Relaxed structures: amorphous SiO2/HfO2 with an oxide layer of 75% Ag and 25% Ba

Each slab has the added oxide between SiO2 below and HfO2 above. Learned potentials melted, quenched and relaxed it. DFT then relaxed only its middle, for up to 12 steps.

A slab (Ag6Ba2Hf24O101Si24), relaxed in r2SCAN:
157
Lattice="10.5 0 0 0 10.5 0 0 0 29" pbc="T T F"
O 7.487 4.775 5.291
O 4.785 4.361 5.401
O 6.222 2.207 5.564
O 9.976 4.324 5.725
O 2.153 3.563 5.761
Si 6.265 3.812 5.85
O 9.567 6.902 5.756
O 1.538 8.068 5.977
O 0.274 1.742 6.05
Si 8.825 5.439 6.054
O 9.984 9.557 6.146
O 6.051 10.086 6.123
O 8.296 1.01 6.217
Si 0.625 3.317 6.295
Si 3.409 4.463 6.284
O 2.889 5.972 6.305
O 4.306 8.141 6.38
Si 6.728 1.001 6.547
Si 10.488 8.053 6.495
Si 9.77 0.587 6.638
Si 2.859 7.511 6.745
Si 5.507 8.925 7.127
O 6.395 3.799 7.47
O 8.242 5.737 7.541
O 6.797 7.999 7.565
O 0.604 3.731 7.849
O 3.838 4.085 7.817
O 0.049 7.833 8.146
O 9.853 0.628 8.245
O 6.477 1.127 8.175
O 2.609 7.785 8.329
Si 7.15 6.618 8.358
O 4.895 9.647 8.445
Si 5.287 4.387 8.479
O 5.663 5.964 8.546
O 3.972 1.499 9.02
Si 5.301 0.555 9.091
Si 1.239 8.111 9.206
Si 1.045 3.5 9.441
Si 0.16 0.524 9.607
O 1.127 9.694 9.649
O 0.945 1.921 9.769
O 7.788 6.936 9.773
O 2.582 3.673 10.001
O 5.141 3.669 9.957
Si 3.821 2.655 10.147
O 0.244 4.568 10.361
O 1.033 7.098 10.458
O 5.86 0.551 10.606
O 9.502 0.611 10.707
Si 0.315 5.899 11.338
Si 8.207 7.359 11.254
O 9.099 8.676 11.262
O 3.878 1.834 11.573
O 9.255 6.213 11.768
Si 4.979 0.62 11.979
O 6.804 7.594 12.046
Si 9.401 10.106 11.957
O 4.643 9.519 12.202
O 8.029 0.004 12.742
O 1.178 5.736 12.703
O 0.247 10.22 12.797
Si 5.542 8.266 12.88
Ag 0.426 1.853 13.21
O 5.579 1.205 13.331
Ba 4.921 4.518 13.251
O 4.6 7.142 13.459
O 10.489 3.831 13.985
Si 1.252 4.85 14.125
O 6.227 9.083 14.136
O 2.678 4.1 14.154
Si 7.586 9.987 14.201
O 8.681 8.947 14.753
Si 5.844 1.536 14.975
O 5.795 3.103 15.067
O 7.347 0.775 15.16
Ag 10.153 7.376 15.171
Ag 10.338 10.326 15.183
Ag 2.524 2.237 15.277
Ba 3.224 8.856 15.251
O 1.145 5.825 15.468
O 4.809 0.639 15.85
Ag 10.058 2.728 15.754
O 1.704 0.277 15.964
Ag 7.402 7.799 16.029
O 3.179 6.937 17.507
O 10.013 1.661 17.609
O 6.507 6.889 17.641
O 9.996 6.899 17.623
O 6.636 1.652 17.741
O 3.095 4.443 17.71
O 10.014 4.421 17.694
O 6.634 9.646 17.718
O 3.083 1.668 17.754
O 6.583 4.467 17.817
Hf 1.335 5.7 17.812
O 3.182 9.63 17.765
O 10.015 9.668 17.773
Hf 1.371 0.447 17.959
Hf 4.85 0.538 17.977
Hf 8.306 0.469 18.118
Hf 4.802 5.666 18.113
Hf 8.326 5.688 18.139
Hf 6.585 3.032 19.245
Hf 3.046 3.063 19.229
Hf 10.101 3.068 19.234
Hf 3.093 8.28 19.222
Hf 10.093 8.285 19.208
O 1.354 7.139 19.271
Hf 6.546 8.343 19.256
O 1.283 1.925 19.442
O 8.369 1.92 19.536
O 4.837 1.96 19.476
O 4.824 7.134 19.501
O 8.294 7.173 19.485
O 1.305 4.479 19.596
O 4.792 4.457 19.709
O 8.365 4.453 19.718
O 1.355 9.648 19.652
O 4.878 9.698 19.678
O 8.297 9.699 19.715
O 3.081 3.302 21.364
O 6.584 3.299 21.363
O 10.079 3.301 21.362
O 10.08 8.55 21.365
O 3.086 8.552 21.369
O 6.579 8.55 21.362
O 3.081 0.58 21.561
O 6.579 0.578 21.561
O 10.081 0.577 21.559
O 3.082 5.83 21.559
O 6.582 5.827 21.557
O 10.082 5.829 21.559
Hf 1.331 4.717 21.846
Hf 4.831 4.715 21.845
Hf 8.33 4.715 21.846
Hf 1.331 9.967 21.85
Hf 8.329 9.966 21.847
Hf 4.83 9.965 21.85
Hf 3.081 2.053 22.949
Hf 6.58 2.053 22.95
Hf 10.08 2.053 22.947
Hf 6.582 7.302 22.947
Hf 3.083 7.301 22.951
Hf 10.082 7.302 22.95
O 1.328 3.349 23.32
O 4.832 3.348 23.321
O 8.331 3.349 23.323
O 1.33 8.598 23.325
O 4.834 8.597 23.327
O 8.328 8.599 23.322
O 1.33 0.908 23.374
O 4.829 0.906 23.376
O 8.331 0.907 23.372
O 1.332 6.156 23.373
O 4.833 6.154 23.372
O 8.332 6.156 23.371

A slab (Ag6Ba2Hf24O101Si24), relaxed in r2SCAN:
157
Lattice="10.5 0 0 0 10.5 0 0 0 29" pbc="T T F"
O 8.751 1.072 5.331
O 0.899 1.515 5.448
O 9.747 3.645 5.539
O 7.981 8.925 5.609
O 6.188 0.344 5.809
O 9.071 6.394 5.815
O 3.649 1.097 5.863
Si 9.928 2.061 5.919
Si 7.746 10.481 6.048
O 7.373 4.471 6.187
Si 8.949 4.845 6.32
Si 2.13 1.106 6.446
Si 8.864 7.868 6.49
O 10.311 8.581 6.569
Si 5.07 1.144 6.661
O 5.533 2.681 6.827
O 1.906 10.106 7.023
Si 6.373 3.944 7.338
O 9.815 1.931 7.548
O 2.064 2.247 7.58
O 8.029 0.079 7.654
O 5.334 5.141 7.679
Si 0.784 9.171 7.706
O 9.45 4.824 7.877
O 8.181 7.773 7.975
O 4.922 0.519 8.161
O 1.421 7.861 8.392
Si 9.256 0.728 8.487
O 7.304 3.575 8.632
O 10.433 10.126 8.718
O 3.167 4.187 8.828
Si 4.35 5.271 8.947
Si 2.384 2.801 9.043
O 3.718 6.763 9.027
Si 8.517 4.564 9.181
Si 7.793 7.473 9.521
Si 4.271 0.548 9.603
O 7.688 5.87 9.629
Si 2.187 7.12 9.602
O 0.98 2.809 9.767
O 6.396 8.245 9.811
O 8.721 1.355 9.856
O 3.522 1.95 9.879
O 3.188 9.903 9.854
O 1.406 5.849 10.261
O 5.088 4.95 10.371
O 9.366 4.139 10.497
O 5.531 0.196 10.601
O 8.785 7.819 10.787
Ag 6.273 2.818 10.917
O 2.082 8.023 10.953
Si 0.207 3.334 11.062
Si 5.875 9.13 11.075
Si 3.026 9.242 11.37
Si 8.903 1.196 11.492
O 9.437 10.18 11.604
O 4.508 8.596 11.71
O 10.174 2.109 11.935
Si 1.648 5.678 11.929
O 1.205 4.089 12.046
Si 4.785 5.274 11.991
Si 8.637 8.883 12.032
O 3.259 5.814 12.137
O 7.047 9.212 12.159
O 7.603 1.691 12.252
O 2.597 10.266 12.489
O 4.727 3.728 12.639
O 5.98 6.073 12.644
Ag 4.523 0.919 12.755
O 0.706 6.399 12.979
Ba 8.4 5.656 13.241
O 9.071 8.344 13.489
Si 5.015 3.515 14.248
O 9.735 0.304 14.298
Ag 8.43 2.147 14.452
O 6.604 3.887 14.586
O 4.552 2.035 14.68
Ba 1.732 0.419 14.844
Si 9.31 9.371 14.828
O 4.298 4.699 15.12
Ag 0.488 6.168 15.102
Ag 6.226 0.453 15.171
O 0.1 8.796 15.646
O 7.468 6.726 15.696
O 7.903 9.395 15.657
Hf 6.052 5.416 15.904
O 9.21 3.216 16.256
O 10.081 6.369 17.033
Ag 3.912 2.812 17.086
O 5.505 9.389 17.09
O 2.347 9.54 17.147
O 6.007 1.593 17.23
O 1.776 1.745 17.16
Hf 7.258 8.231 17.21
O 5.377 6.822 17.291
O 2.34 6.953 17.411
Hf 0.594 8.202 17.52
O 9.185 1.128 17.606
Hf 7.69 2.649 17.586
O 6.492 4.413 17.555
Hf 0.128 2.741 17.717
Hf 3.886 8.362 17.776
O 9.117 8.583 17.957
O 0.881 4.44 18.447
O 8.906 3.843 18.723
O 3.95 4.534 18.689
Hf 2.216 0.502 18.839
Hf 9.419 5.74 18.789
Hf 5.64 0.427 18.862
Hf 2.315 5.648 18.95
Hf 5.583 5.631 18.99
O 7.182 9.557 18.978
O 0.581 9.683 18.994
O 7.512 6.619 19.091
Hf 9.098 10.343 19.073
O 3.918 9.696 19.199
O 0.547 1.736 19.447
O 3.944 1.663 19.375
O 7.377 1.661 19.416
O 0.542 6.932 19.416
O 4.047 7.015 19.437
O 2.239 0.522 21.045
O 5.743 0.521 21.046
O 9.238 0.527 21.047
O 2.237 5.77 21.05
O 5.739 5.772 21.048
O 9.246 5.778 21.053
O 2.24 3.048 21.242
O 5.742 3.048 21.241
O 9.241 3.055 21.239
O 2.24 8.297 21.244
O 5.742 8.298 21.242
O 9.242 8.304 21.241
Hf 0.488 1.937 21.528
Hf 3.99 1.935 21.529
Hf 7.492 1.936 21.531
Hf 0.49 7.185 21.536
Hf 3.99 7.184 21.533
Hf 7.493 7.187 21.532
Hf 2.24 4.52 22.633
Hf 5.742 4.519 22.631
Hf 9.242 4.521 22.634
Hf 2.242 9.771 22.63
Hf 5.743 9.771 22.631
Hf 9.242 9.773 22.632
O 0.489 0.566 23
O 3.99 0.563 23.002
O 7.489 0.564 23.006
O 0.491 5.814 23.012
O 3.989 5.813 23.006
O 7.488 5.813 23.003
O 0.489 3.372 23.057
O 3.991 3.371 23.056
O 7.493 3.372 23.059
O 0.491 8.625 23.06
O 3.992 8.622 23.056
O 7.493 8.622 23.059

A slab (Ag6Ba2Hf24O101Si24), relaxed in r2SCAN:
157
Lattice="10.5 0 0 0 10.5 0 0 0 30" pbc="T T F"
O 8.5 3.417 5.454
O 6.526 1.433 5.972
Si 7.221 2.867 6.374
O 3.839 0.305 6.542
O 5.876 3.805 6.587
Si 9.366 3.855 6.843
Si 5.399 0.698 6.939
O 9.153 5.465 6.996
O 0.466 3.497 7.064
O 6.089 9.77 7.206
O 1.533 9.385 7.393
Si 2.679 0.043 7.69
O 8.234 2.994 7.726
O 3.312 3.668 7.687
O 7.688 7.738 7.784
O 1.906 1.447 7.922
Si 4.943 3.433 7.897
Si 1.785 3.06 7.989
O 5.182 1.82 8.129
Si 8.811 6.591 8.117
O 10.291 7.312 8.309
Si 6.584 8.789 8.374
Si 1.046 8.331 8.572
O 2.461 7.602 9.015
O 5.242 8.067 8.996
O 3.459 9.999 9.036
O 5.672 4.279 9.077
O 8.081 5.749 9.314
O 7.314 9.8 9.423
O 1.367 3.552 9.485
Si 3.756 8.474 9.568
O 0.505 9.265 9.786
Si 6.783 5.026 10.036
O 8.867 0.921 10.918
O 5.867 6.082 10.894
Si 7.859 10.143 10.882
Si 1.651 3.325 11.048
O 7.462 4.099 11.222
O 3.705 8.511 11.177
O 3.141 2.785 11.336
O 8.812 8.886 11.339
Si 10.443 8.972 11.277
O 0.517 2.298 11.514
O 6.592 10.393 11.815
O 1.378 4.696 11.855
Si 10.087 1.116 11.98
O 0.532 7.69 12.038
O 0.435 10.254 12.128
Si 5.464 5.814 12.455
O 4.681 4.428 12.602
O 9.405 5.351 12.56
Si 3.967 2.996 12.726
Si 7.967 4.627 12.696
Si 3.887 8.437 12.784
O 5.075 1.816 12.873
Si 5.785 0.381 13.134
Si 0.39 4.959 13.105
O 4.678 7.06 13.086
O 6.87 5.678 13.253
O 4.652 9.726 13.365
O 9.498 1.342 13.461
Si 1.021 7.708 13.605
O 2.495 8.37 13.61
O 8.066 3.451 13.82
O 2.873 3.023 13.881
O 0.168 3.648 14.012
O 1.045 6.134 14
O 6.795 0.435 14.384
Si 9.419 2.686 14.363
Ag 8.581 9.619 14.62
O 0.025 8.441 14.658
Si 2.803 2.983 15.542
O 9.387 2.309 15.899
O 2.071 1.603 15.981
O 4.316 3.397 15.961
Ag 9.501 6.951 15.986
Ag 0.793 10.014 16.066
Ag 6.115 9.829 16.191
O 1.766 4.022 16.311
Ba 6.734 2.852 16.602
O 8.481 5.521 17.038
Ag 3.88 5.193 17.062
Hf 0.564 2.551 17.227
Ag 6.953 7.412 17.242
O 0.613 0.627 17.949
O 6.205 0.63 17.875
O 9.426 3.105 18.527
Ba 8.745 10.162 18.565
O 1.283 3.091 18.971
Hf 8.671 4.994 19.021
O 3.62 6.213 18.989
O 6.624 8.712 18.96
O 3.475 8.933 19.035
O 3.413 0.905 19.143
O 6.829 3.623 19.098
O 0.135 5.703 19.082
O 6.853 6.124 19.086
O 0.311 8.671 19.07
O 3.714 3.727 19.262
Hf 5.114 10.236 19.322
Hf 1.779 10.135 19.417
Hf 1.948 4.993 19.53
Hf 5.28 5.004 19.701
O 8.764 1.3 20.477
Hf 10.401 2.524 20.519
O 5.443 1.271 20.598
Hf 3.401 2.295 20.603
O 8.752 6.434 20.568
Hf 10.478 7.509 20.641
O 1.448 1.171 20.722
Hf 7.105 2.428 20.726
Hf 7.057 7.627 20.652
Hf 3.54 7.659 20.659
O 1.84 6.494 20.894
O 5.25 6.509 21.027
O 8.794 3.821 21.061
O 8.752 8.872 21.058
O 1.867 9.02 21.133
O 5.227 9.062 21.085
O 5.331 3.733 21.217
O 1.805 3.787 21.174
O 0.027 2.61 22.77
O 3.525 2.602 22.772
O 7.021 2.606 22.774
O 0.026 7.859 22.771
O 3.526 7.854 22.763
O 7.026 7.857 22.767
O 0.025 5.136 22.968
O 3.526 5.128 22.959
O 7.027 5.132 22.962
O 0.027 10.386 22.957
O 3.527 10.38 22.965
O 7.028 10.385 22.96
Hf 1.776 9.268 23.249
Hf 5.278 9.267 23.249
Hf 8.777 9.268 23.25
Hf 1.773 4.017 23.254
Hf 5.276 4.013 23.253
Hf 8.777 4.02 23.255
Hf 3.527 6.601 24.347
Hf 0.028 1.353 24.352
Hf 3.527 1.351 24.356
Hf 7.027 1.35 24.355
Hf 0.027 6.606 24.356
Hf 7.027 6.604 24.35
O 1.772 2.644 24.728
O 5.272 2.646 24.732
O 8.778 2.644 24.725
O 1.778 7.896 24.722
O 5.276 7.896 24.721
O 8.776 7.898 24.723
O 1.775 0.202 24.778
O 5.279 0.204 24.777
O 8.777 0.203 24.778
O 1.778 5.455 24.779
O 5.276 5.455 24.773
O 8.774 5.456 24.784

A slab (Ag6Ba2Hf24O101Si24), relaxed in r2SCAN:
157
Lattice="10.5 0 0 0 10.5 0 0 0 29" pbc="T T F"
O 1.021 2.878 5.394
O 8.848 3.365 5.374
O 9.662 0.844 5.524
O 8.934 8.699 5.521
O 3.728 3.622 5.559
O 1.872 5.429 5.581
O 8.555 5.945 5.603
O 5.6 1.878 5.862
Si 10.038 2.383 5.914
O 6.349 4.383 5.856
Si 2.183 3.877 5.989
Si 7.954 4.515 6.12
O 3.03 7.819 6.208
Si 5.149 3.364 6.308
Si 9.135 7.288 6.323
Si 8.817 10.15 6.256
O 4.617 9.996 6.376
O 7.244 10.468 6.373
Si 1.817 6.752 6.536
O 0.26 7.228 6.5
Si 5.798 0.552 6.753
Si 4.233 8.568 7.043
O 5.679 7.827 7.238
O 10.024 2.492 7.542
O 2.139 3.711 7.61
O 8.171 4.303 7.735
O 8.223 7.359 7.682
O 9.385 9.998 7.757
O 4.959 3.397 7.935
O 2.187 6.271 8.047
O 5.723 0.973 8.335
Si 6.803 7.678 8.407
Si 9.48 3.697 8.483
O 0.044 4.913 8.586
Si 1.66 4.864 8.643
O 3.749 8.803 8.557
O 1.15 9.013 8.555
Si 10.202 9.527 9.039
Si 5.312 2.403 9.158
O 6.484 6.226 9.156
Si 2.434 8.63 9.508
O 6.932 8.741 9.623
O 0.129 0.353 9.925
O 9.242 3.277 10.037
O 6.192 3.552 9.988
O 9.498 8.446 9.971
O 2.179 4.645 10.104
O 4.188 1.953 10.208
Si 5.934 5.166 10.259
O 2.447 7.278 10.379
O 4.419 5.615 10.554
Si 8.11 8.731 10.76
O 2.328 9.663 10.774
Si 2.894 5.84 10.943
Si 1.169 0.246 11.178
O 8.152 10.216 11.389
O 2.068 1.464 11.628
Si 9.588 3.488 11.63
O 6.574 5.444 11.703
Si 3.636 1.942 11.762
O 8.109 7.569 11.879
O 0.643 3.622 11.976
O 8.97 4.889 12.209
O 9.023 2.107 12.357
O 3.355 3.425 12.356
O 2.314 5.674 12.444
Ag 4.427 9.361 12.415
O 0.141 10.482 12.43
Si 9.061 0.476 12.52
Si 7.837 6.037 12.46
O 4.523 1.092 12.757
Si 1.949 4.098 12.868
O 6.09 8.878 13.818
O 8.537 10.46 13.944
O 7.537 6.401 13.996
O 1.611 3.837 14.395
Hf 7.961 8.495 14.505
Ag 4.595 7.652 14.639
O 9.792 7.685 14.732
Ag 1.039 6.061 14.893
Ba 5.938 0.866 15.107
Ag 7.649 4.624 15.067
Ba 0.661 1.535 15.211
Ag 0.956 8.76 15.375
O 3.178 6.503 15.642
O 7.757 2.75 15.804
O 2.476 10.043 15.989
O 7.48 9.144 16.255
Ag 9.369 6.345 16.593
O 1.593 1.86 17.48
Hf 3.293 6.368 17.537
O 9.575 1.075 17.552
O 9.51 4.375 17.576
O 4.514 8.202 17.601
O 6.98 1.018 17.678
O 4.188 1.164 17.726
Hf 8.293 2.717 17.684
O 4.446 4.568 17.675
O 9.676 8.396 17.652
Hf 3.1 9.758 17.809
Hf 8.349 9.908 17.919
O 1.892 4.899 18.044
Hf 2.985 3.061 18.242
O 2.004 7.804 18.16
O 6.748 6.404 18.867
O 6.817 3.155 18.986
O 1.592 10.088 19.11
Hf 5.611 1.095 19.163
Hf 0.463 1.27 19.158
Hf 0.229 4.558 19.17
Hf 0.36 8.29 19.195
Hf 5.693 4.776 19.251
Hf 5.654 8.037 19.257
O 6.891 9.611 19.258
O 9.544 2.832 19.63
O 4.38 2.85 19.729
O 1.622 2.944 19.706
O 4.263 6.404 19.681
O 10.069 6.409 19.661
O 4.377 9.912 19.669
O 9.608 9.994 19.689
O 0.274 1.157 21.329
O 5.527 1.16 21.348
O 0.275 4.652 21.333
O 5.525 4.659 21.348
O 0.275 8.158 21.331
O 5.528 8.154 21.347
O 2.999 1.156 21.535
O 8.246 1.153 21.532
O 3.001 4.652 21.538
O 8.246 4.655 21.526
O 3.002 8.157 21.537
O 8.247 8.153 21.523
Hf 4.117 2.904 21.834
Hf 9.364 2.905 21.811
Hf 4.118 6.406 21.831
Hf 9.365 6.404 21.81
Hf 4.115 9.907 21.83
Hf 9.363 9.904 21.809
Hf 1.522 1.154 22.919
Hf 6.782 1.152 22.93
Hf 1.527 4.651 22.92
Hf 6.782 4.654 22.927
Hf 1.526 8.155 22.918
Hf 6.784 8.151 22.925
O 0.232 2.903 23.285
O 5.488 2.908 23.307
O 7.93 2.905 23.343
O 0.233 6.405 23.285
O 2.673 6.404 23.347
O 5.486 6.405 23.307
O 7.931 6.404 23.341
O 0.23 9.91 23.284
O 5.486 9.907 23.302
O 7.93 9.898 23.344
O 2.674 2.901 23.355
O 2.672 9.904 23.351

A slab (Ag6Ba2Hf24O101Si24), relaxed in r2SCAN:
157
Lattice="10.5 0 0 0 10.5 0 0 0 29" pbc="T T F"
O 0.058 4.29 5.333
O 0.013 8.662 5.325
O 9.067 2.102 5.441
O 8.322 10.027 5.404
O 1.52 6.485 5.576
O 8.272 7.332 5.599
O 6.614 1.457 5.723
O 2.605 4.09 5.698
O 2.578 8.879 5.665
O 8.034 4.657 5.795
Si 9.26 3.594 6.002
Si 9.034 8.709 5.974
Si 8.101 0.973 6.077
Si 1.323 4.971 6.072
Si 1.286 8.006 6.053
O 4.821 10.1 6.088
O 4.25 2.17 6.182
O 4.728 7.453 6.219
O 4.949 4.838 6.521
Si 3.943 8.838 6.515
Si 5.319 1.043 6.578
Si 3.852 3.66 6.61
Si 8.076 6.075 6.602
Si 5.199 6.271 7.225
O 6.773 6.34 7.486
O 9.481 3.463 7.619
O 9.126 8.83 7.599
O 8.233 0.871 7.7
O 1.112 4.947 7.701
O 9.29 6.03 7.684
O 1.049 8.034 7.666
O 3.565 8.89 8.094
O 5.707 0.946 8.168
O 3.523 3.583 8.17
Si 10.117 4.784 8.323
Si 10.39 8.672 8.601
O 4.507 6.543 8.672
Si 7.152 0.854 8.919
O 1.491 1.993 8.947
O 0.533 10.1 8.97
Si 2.784 2.871 9.436
Si 3.948 7.935 9.381
O 7.423 9.823 9.466
Si 0.846 0.854 9.881
O 9.963 4.79 9.883
O 9.684 8.237 10.007
O 7.436 1.774 10.232
O 3.855 1.874 10.177
O 5.214 8.41 10.284
O 2.708 7.873 10.367
O 9.995 1.491 10.463
Si 8.282 8.98 10.544
O 2.179 3.758 10.742
O 1.852 0.529 11.118
Ba 1.03 6.332 11.127
O 7.52 7.718 11.141
Si 8.637 1.247 11.253
Ba 7.867 4.837 11.393
Si 3.347 1.073 11.517
Si 5.906 7.623 11.542
O 5.596 6.042 11.617
O 8.575 10.166 11.662
O 4.259 0.025 12.241
Si 2.017 3.436 12.382
O 8.569 2.25 12.514
O 3.156 2.303 12.649
Ag 3.306 8.413 12.682
O 9.513 6.091 12.762
O 0.61 2.772 12.864
O 5.705 8.284 12.977
O 2.326 4.808 13.165
Si 9.724 2.463 13.7
Ag 5.453 5.609 13.729
O 1.063 7.471 13.696
Ag 6.609 9.942 13.896
Ag 4.946 2.795 14.063
Si 10.076 6.801 14.065
Ag 3.981 0.212 14.394
O 9.642 1.073 14.574
O 9.322 3.697 14.594
Hf 2.267 6.123 14.722
O 8.997 7.749 14.797
O 3.853 7.299 14.974
O 0.213 5.783 15.226
O 5.693 4.278 15.405
O 7.047 0.884 15.496
Si 8.635 0.907 15.877
O 4.182 1.112 16.278
Ag 3.279 3.014 16.338
O 2.524 5.046 16.334
O 6.427 6.692 16.353
Hf 7.915 8.003 16.407
O 6.248 9.136 16.432
Hf 9.977 4.222 16.454
O 0.927 2.857 16.735
O 8.877 9.992 16.727
O 8.785 2.267 16.756
Hf 4.658 7.728 16.77
Hf 5.756 0.494 17.241
Hf 6.174 4.748 17.175
O 8.272 5.14 17.189
O 2.647 7.727 17.343
O 6.245 2.697 17.779
O 0.342 5.824 17.927
O 4.57 5.899 17.876
O 4.399 9.501 17.994
Hf 2.378 5.844 18.204
O 8.567 7.701 18.291
Hf 0.911 2.321 18.626
O 9.836 1.053 18.735
Hf 8.079 2.416 18.713
O 9.774 3.689 18.723
O 7.152 0.459 18.927
O 0.545 9.06 18.895
Hf 2.601 9.171 18.927
Hf 9.243 9.669 18.9
Hf 9.181 5.772 19.073
O 2.093 0.763 19.216
O 2.119 4.034 19.315
O 7.425 4.441 19.519
O 2.442 7.223 19.798
O 8.39 1.945 20.668
O 0.582 2.294 20.785
O 0.226 5.571 20.796
O 3.396 9.756 20.765
O 8.542 6.638 20.948
O 8.714 9.469 21.003
O 5.125 5.852 21.064
O 6.029 9.227 21.145
Hf 1.918 0.676 21.345
Hf 1.633 4.021 21.309
Hf 6.617 4.334 21.33
Hf 7.059 0.573 21.413
O 5.922 2.412 21.485
Hf 1.525 7.283 21.567
O 1.067 9.252 21.681
O 2.945 2.572 21.837
Hf 7.196 7.756 22.092
Hf 9.616 2.257 22.255
O 2.561 5.478 22.316
O 8.25 3.752 22.377
Hf 9.405 5.565 22.472
Hf 4.404 9.392 22.548
Hf 9.789 9.536 22.714
O 7.127 5.828 22.779
O 3.108 7.806 22.774
O 8.439 0.714 22.921
O 0.437 0.808 22.866
Hf 4.531 2.163 22.918
O 0.213 3.946 22.898
Hf 4.415 6.065 22.879
O 5.723 0.473 23.038
O 10.488 7.225 22.958
O 3.21 0.455 23.078
O 5.493 7.778 23.312
O 4.862 4.113 23.393
O 8.255 8.514 23.485

A slab (Ag6Ba2Hf24O101Si24), relaxed in r2SCAN:
157
Lattice="10.5 0 0 0 10.5 0 0 0 29" pbc="T T F"
O 4.976 3.59 5.384
O 7.311 4.863 5.436
O 5.118 6.359 5.445
O 6.064 8.851 5.497
O 5.819 0.955 5.586
O 8.28 0.032 5.717
O 8.697 2.614 5.69
O 0.345 1.408 5.763
O 3.318 1.573 5.863
Si 5.746 4.946 5.901
Si 4.845 2.131 6.136
O 3.46 8.271 6.1
Si 6.719 10.214 6.121
Si 8.514 4.124 6.248
O 9.864 5.05 6.194
Si 5.002 7.804 6.174
Si 9.296 1.217 6.266
Si 1.825 1.175 6.441
O 1.703 10.051 6.446
O 1.164 7.209 6.652
Si 2.095 8.552 6.926
Si 0.31 5.913 7.226
O 5.679 4.941 7.533
O 5.481 2.404 7.646
O 1.847 2.175 7.729
O 7.958 3.794 7.745
O 5.318 7.782 7.774
O 6.62 9.999 7.759
O 9.252 0.925 7.896
O 1.253 4.799 7.958
Si 6.4 3.652 8.217
O 9.771 6.56 8.251
O 2.117 8.838 8.525
Si 1.799 3.466 8.707
Si 5.643 9.071 8.708
O 8.858 8.914 8.925
O 4.357 10.012 9.025
Si 8.807 0.031 9.176
O 3.172 3.843 9.51
Si 9.281 7.447 9.492
Si 2.94 9.652 9.692
O 6.411 3.718 9.785
O 7.494 0.697 9.924
O 0.887 2.792 9.931
O 2.065 0.383 10.195
O 8.073 6.608 10.162
O 6.085 8.591 10.18
O 9.916 0.155 10.35
O 10.408 7.644 10.682
Si 1.483 1.692 10.979
O 3.575 8.913 11.051
Si 3.171 3.887 11.178
Si 6.238 3.818 11.354
Si 7.026 0.924 11.47
O 9.528 4.781 11.498
Ag 2.704 6.976 11.525
Si 5.226 9.033 11.527
Si 8.351 5.812 11.579
O 5.652 0.117 11.74
O 2.753 2.386 11.707
O 4.698 4.02 11.731
O 2.291 5 11.845
Si 9.823 0.176 11.963
O 6.79 2.437 11.957
O 6.93 5.12 12.016
O 0.484 1.283 12.23
Si 10.15 7.712 12.303
O 8.279 0.446 12.419
O 8.667 7.086 12.624
O 10.129 9.288 12.706
O 5.506 8.226 12.831
O 0.749 6.977 13.194
Ag 10.364 4.225 13.356
Ba 4.92 5.909 13.873
O 2.164 8.912 14.085
Ag 4.146 1.898 14.324
Si 1.589 7.479 14.569
Ag 3.971 9.7 14.593
Ag 1.574 0.647 14.706
Ba 7.714 9.118 14.828
O 2.693 6.401 14.919
Ag 2.384 3.996 15.16
O 5.574 0.263 15.352
O 0.256 3.803 15.381
O 4.582 3.809 15.434
O 10.149 0.318 15.577
O 6.179 7.02 15.746
O 0.438 7.572 15.736
Hf 10.18 3.865 17.189
O 6.612 9.215 17.249
Hf 5.32 0.356 17.346
O 3.723 1.889 17.312
O 6.253 2.165 17.287
O 8.902 2.191 17.297
O 8.987 5.642 17.252
O 3.995 9.089 17.3
Hf 10.229 0.567 17.446
Hf 4.851 3.644 17.356
Hf 5.328 7.488 17.36
O 4.211 5.685 17.505
O 9.367 9.049 17.508
Hf 10.361 7.185 17.563
O 0.88 2.407 17.947
O 1.026 5.27 17.9
O 1.487 0.033 18.407
O 1.518 7.577 18.635
O 6.488 4.146 18.682
Hf 7.636 2.205 18.835
Hf 2.72 5.769 18.844
O 6.692 7.243 18.821
Hf 2.526 1.865 18.872
Hf 7.858 5.582 18.948
Hf 2.793 9.106 18.901
Hf 7.853 9.162 18.866
O 6.634 0.398 19.023
O 3.482 3.787 19.164
O 9.115 0.417 19.322
O 3.896 0.338 19.387
O 9.064 3.867 19.359
O 9.189 7.297 19.386
O 3.935 7.393 19.408
O 2.692 2.111 21.011
O 7.943 2.106 21.01
O 2.694 5.603 21.006
O 7.941 5.608 21.006
O 2.691 9.12 21.003
O 7.94 9.119 21.002
O 5.217 2.105 21.2
O 10.467 2.109 21.209
O 5.215 5.601 21.206
O 10.464 5.606 21.203
O 5.214 9.105 21.203
O 10.465 9.11 21.199
Hf 4.098 0.356 21.492
Hf 9.348 0.358 21.494
Hf 4.099 3.852 21.497
Hf 9.351 3.855 21.497
Hf 4.104 7.354 21.493
Hf 9.352 7.358 21.49
Hf 1.435 2.107 22.597
Hf 6.682 2.103 22.592
Hf 1.437 5.606 22.588
Hf 6.687 5.602 22.591
Hf 1.436 9.11 22.587
Hf 6.687 9.107 22.588
O 0.283 0.355 23.021
O 2.725 0.358 22.965
O 5.531 0.356 23.017
O 7.974 0.355 22.967
O 0.286 3.859 23.023
O 2.727 3.857 22.969
O 5.534 3.851 23.022
O 7.974 3.857 22.965
O 0.289 7.358 23.011
O 2.728 7.359 22.958
O 5.54 7.353 23.018
O 7.979 7.359 22.959
